Relaxed structures: InAs0.4375P0.5625/In0.875Ga0.125As0.125P0.875 on InP(001)

Each layer is strained to the substrate's lattice, and an alloy is one quasirandom cell.

A superlattice of the two layers (As12Ga3In45P36), relaxed in r2SCAN:
96
Lattice="8.3226 0 0 0 8.3226 0 0 0 35.6556" pbc="T T T"
In 4.171 0.028 0.744
In 8.313 0.032 0.759
In 0.017 4.141 0.823
In 4.144 4.148 0.812
P 6.235 0.02 2.238
As 2.087 0 2.312
P 6.237 4.147 2.268
P 2.086 4.167 2.319
In 6.209 2.077 3.742
In 6.239 6.25 3.726
In 2.118 2.123 3.826
In 2.081 6.205 3.844
P 4.192 2.086 5.292
As 8.296 2.085 5.314
P 4.197 6.24 5.267
P 8.285 6.239 5.267
In 4.214 4.17 6.761
In 8.268 4.22 6.818
In 4.207 8.317 6.754
In 8.275 8.265 6.811
As 2.098 4.181 8.308
P 6.222 4.18 8.318
As 2.098 8.303 8.306
P 6.222 8.305 8.315
In 6.237 2.085 9.769
In 6.194 6.238 9.819
In 2.082 2.078 9.859
In 2.132 6.245 9.908
As 4.19 2.084 11.397
As 8.291 2.086 11.391
P 4.192 6.236 11.389
As 8.297 6.236 11.381
In 4.174 4.212 12.928
In 4.219 8.269 12.91
In 8.313 4.168 12.974
In 8.263 8.315 12.952
P 2.097 4.184 14.416
P 6.228 4.19 14.438
As 2.093 8.298 14.434
P 6.227 8.288 14.478
In 2.13 2.128 15.911
In 6.196 2.096 15.88
In 2.078 6.192 15.986
In 6.245 6.217 15.992
P 4.173 2.101 17.415
As 8.314 2.11 17.408
P 0.01 6.198 17.482
P 4.152 6.211 17.468
In 4.176 0.016 18.875
In 8.309 8.303 18.91
In 4.151 4.132 18.955
In 0.017 4.162 19.03
P 6.216 4.161 20.439
P 6.233 8.318 20.363
As 2.091 0.096 20.457
P 2.115 4.053 20.518
In 6.222 2.05 21.863
Ga 2.103 2.093 21.908
In 2.107 6.22 21.895
In 6.213 6.269 21.866
P 0.094 2.082 23.216
P 4.073 1.984 23.306
P 8.314 6.237 23.295
P 4.166 6.341 23.381
In 0.018 0.017 24.718
Ga 4.139 0.007 24.706
In 0.013 4.141 24.726
In 4.149 4.152 24.713
P 6.13 0.004 26.067
P 2.191 8.312 26.098
P 2.089 4.172 26.194
P 6.234 4.163 26.162
In 2.147 2.055 27.592
In 6.175 2.063 27.578
In 2.105 6.269 27.637
In 6.215 6.263 27.62
P 4.167 2.082 29.122
As 8.317 2.06 29.064
P 4.156 6.24 29.146
P 0.003 6.257 29.094
In 4.182 0.013 30.599
In 4.141 4.147 30.614
In 0.023 4.18 30.596
In 8.302 8.296 30.617
P 6.248 4.171 32.039
P 2.076 4.072 32.139
P 6.238 8.317 32.088
As 2.084 0.096 32.169
In 6.248 2.104 33.518
In 6.241 6.225 33.535
Ga 2.077 2.14 33.564
In 2.08 6.197 33.575
P 0.092 2.11 34.919
P 4.071 2.113 34.91
P 4.173 6.224 35.008
P 8.311 6.226 35.018
